Relaxed crystal structures

BaCu5CdP2 (P4/mmm), relaxed in r2SCAN:
{"group": "P4/mmm", "cell": {"a": 4.073, "c": 9.193}, "sites": [["Ba", "1a", 0, 0, 0], ["Cu", "1d", 0.5, 0.5, 0.5], ["Cu", "4i", 0, 0.5, 0.3144], ["Cd", "1b", 0, 0, 0.5], ["P", "2h", 0.5, 0.5, 0.2036]]}

Ba2Rh3PtP4 (C222), relaxed in r2SCAN:
{"group": "C222", "cell": {"a": 5.602, "b": 12.776, "c": 5.604}, "sites": [["Pt", "2a", 0, 0, 0], ["Rh", "2b", 0, 0.5, 0], ["Rh", "2c", 0.5, 0, 0.5], ["Rh", "2d", 0, 0, 0.5], ["Ba", "4k", 0.25, 0.25, 0.7522], ["P", "8l", 0.2552, 0.1014, 0.2554]]}

BaCaRh4P4 (P4/mmm), relaxed in r2SCAN:
{"group": "P4/mmm", "cell": {"a": 3.971, "c": 11.249}, "sites": [["Ba", "1a", 0, 0, 0], ["Ca", "1d", 0.5, 0.5, 0.5], ["Rh", "4i", 0, 0.5, 0.2802], ["P", "2h", 0.5, 0.5, 0.1692], ["P", "2g", 0, 0, 0.398]]}

BaRh2AsP (I4mm), relaxed in r2SCAN:
{"group": "I4mm", "cell": {"a": 3.989, "c": 12.955}, "sites": [["Ba", "2a", 0, 0, 0], ["Rh", "4b", 0, 0.5, 0.2612], ["P", "2a", 0, 0, 0.3536], ["As", "2a", 0, 0, 0.6492]]}

BaLaRh4P4 (P4/mmm), relaxed in r2SCAN:
{"group": "P4/mmm", "cell": {"a": 3.913, "c": 12.265}, "sites": [["Ba", "1a", 0, 0, 0], ["La", "1d", 0.5, 0.5, 0.5], ["Rh", "4i", 0, 0.5, 0.2608], ["P", "2h", 0.5, 0.5, 0.1565], ["P", "2g", 0, 0, 0.3686]]}

BaRh2AsP (P4/nmm), relaxed in r2SCAN:
{"group": "P4/nmm", "origin": 2, "cell": {"a": 3.994, "c": 12.917}, "sites": [["Ba", "2c", 0.25, 0.25, 0.7583], ["Rh", "2a", 0.75, 0.25, 0], ["Rh", "2b", 0.75, 0.25, 0.5], ["P", "2c", 0.25, 0.25, 0.0967], ["As", "2c", 0.25, 0.25, 0.3921]]}

Ba2Rh3CuP4 (C222), relaxed in r2SCAN:
{"group": "C222", "cell": {"a": 5.597, "b": 12.621, "c": 5.593}, "sites": [["Cu", "2a", 0, 0, 0], ["Rh", "2b", 0, 0.5, 0], ["Rh", "2c", 0.5, 0, 0.5], ["Rh", "2d", 0, 0, 0.5], ["Ba", "4k", 0.25, 0.25, 0.7499], ["P", "8l", 0.2492, 0.0994, 0.2493]]}

Ba2Rh3ZnP4 (C222), relaxed in r2SCAN:
{"group": "C222", "cell": {"a": 5.634, "b": 12.695, "c": 5.623}, "sites": [["Zn", "2a", 0, 0, 0], ["Rh", "2b", 0, 0.5, 0], ["Rh", "2c", 0.5, 0, 0.5], ["Rh", "2d", 0, 0, 0.5], ["Ba", "4k", 0.25, 0.25, 0.7494], ["P", "8l", 0.2556, 0.1015, 0.2556]]}

Ba2Rh4As3P (P4mm), relaxed in r2SCAN:
{"group": "P4mm", "cell": {"a": 4.022, "c": 12.978}, "sites": [["Ba", "1a", 0, 0, 0], ["P", "1b", 0.5, 0.5, 0.145], ["Rh", "2c", 0.5, 0, 0.2359], ["As", "1a", 0, 0, 0.3468], ["Ba", "1b", 0.5, 0.5, 0.4922], ["As", "1a", 0, 0, 0.6389], ["Rh", "2c", 0.5, 0, 0.7456], ["As", "1b", 0.5, 0.5, 0.8519]]}
